Relaxed structures: P-3m1 Ti2O(10-10) on P42/mnm SnO2(101)

2 cells of Ti2O(10-10) on 1 of SnO2(101), with [0001] along [010]; the film is strained by −1.3% and −2.8% in the plane and +1.7% along its normal. The learned potential PET-MAD placed the film on the substrate, for up to three pairs of terminations. DFT then relaxed up to 6 Å on each side of the interface, with the rest of the substrate held and the rest of the film rigid, and the same atoms of each slab alone.

The interface (38 O, 14 Sn and 20 Ti atoms), relaxed in r2SCAN+rVV10:
72
Lattice="4.7519 0 0 0 5.7317 0 0 0 44.8" pbc="T T F"
O 0.876 0.989 6.854
O 1.494 3.851 6.853
Sn 2.195 2.227 7.726
Sn 0.182 5.092 7.727
O 3.286 0.513 8.425
O 3.84 3.379 8.427
O 1.455 2.027 9.607
O 0.92 4.892 9.609
Sn 2.407 0.357 10.333
Sn 4.72 3.222 10.334
O 3.825 1.568 11.154
O 3.3 4.433 11.152
O 1.452 0.232 12.182
O 0.923 3.098 12.182
Sn 0 1.436 12.994
Sn 2.376 4.302 12.994
O 3.3 2.64 13.806
O 3.828 5.506 13.806
O 0.923 1.306 14.839
O 1.452 4.172 14.839
Sn 2.376 2.51 15.651
Sn 0 5.376 15.651
O 3.3 0.848 16.463
O 3.828 3.714 16.463
O 1.452 2.38 17.496
O 0.923 5.246 17.496
Sn 2.376 0.718 18.308
Sn 0 3.584 18.308
O 3.828 1.922 19.12
O 3.3 4.788 19.12
O 1.46 0.579 20.172
O 0.918 3.447 20.169
Sn 0.003 1.78 20.952
Sn 2.377 4.633 20.95
O 3.813 0.132 21.742
O 3.326 3.003 21.783
O 0.892 1.617 22.859
O 1.497 4.484 22.863
Sn 4.699 5.598 23.583
Sn 2.408 2.744 23.65
O 0.997 1.061 25.733
O 0.972 3.902 25.722
Ti 3.761 1.059 26.08
Ti 3.79 3.932 26.085
Ti 1.342 2.484 27.041
Ti 1.366 5.351 27.027
O 2.633 1.056 27.824
O 2.636 3.913 27.819
Ti 3.963 5.352 28.647
Ti 3.954 2.485 28.662
Ti 1.416 1.052 29.581
Ti 1.417 3.919 29.582
O 2.716 2.482 30.412
O 2.718 5.348 30.407
Ti 4.007 1.044 31.257
Ti 4.007 3.912 31.257
Ti 1.455 2.493 32.145
Ti 1.455 5.359 32.145
O 2.728 1.035 33
O 2.728 3.901 33
Ti 4.017 2.459 33.851
Ti 4.017 5.325 33.851
Ti 1.486 1.043 34.706
Ti 1.486 3.909 34.706
O 2.788 2.465 35.577
O 2.788 5.331 35.577
Ti 4.095 1.021 36.528
Ti 4.095 3.886 36.528
Ti 1.649 2.462 37.274
Ti 1.649 5.328 37.274
O 2.741 1.029 37.952
O 2.741 3.895 37.952

The strained slab of P-3m1 Ti2O(10-10) alone (10 O and 20 Ti atoms), relaxed in r2SCAN+rVV10:
30
Lattice="4.7519 0 0 0 5.7317 0 0 0 25.6" pbc="T T F"
Ti 3.835 1.022 6.883
Ti 3.835 3.888 6.883
Ti 1.367 2.456 7.762
Ti 1.367 5.322 7.762
O 2.671 1.022 8.58
O 2.671 3.888 8.58
Ti 3.978 2.455 9.427
Ti 3.978 5.321 9.427
Ti 1.445 1.024 10.345
Ti 1.445 3.89 10.345
O 2.734 2.455 11.164
O 2.734 5.321 11.164
Ti 4.024 1.018 12.015
Ti 4.024 3.883 12.015
Ti 1.475 2.466 12.905
Ti 1.475 5.332 12.905
O 2.747 1.008 13.76
O 2.747 3.873 13.76
Ti 4.037 2.432 14.611
Ti 4.037 5.297 14.611
Ti 1.506 1.016 15.466
Ti 1.506 3.881 15.466
O 2.808 2.438 16.337
O 2.808 5.303 16.337
Ti 4.115 0.993 17.288
Ti 4.115 3.859 17.288
Ti 1.669 2.435 18.034
Ti 1.669 5.301 18.034
O 2.761 1.002 18.713
O 2.761 3.868 18.713
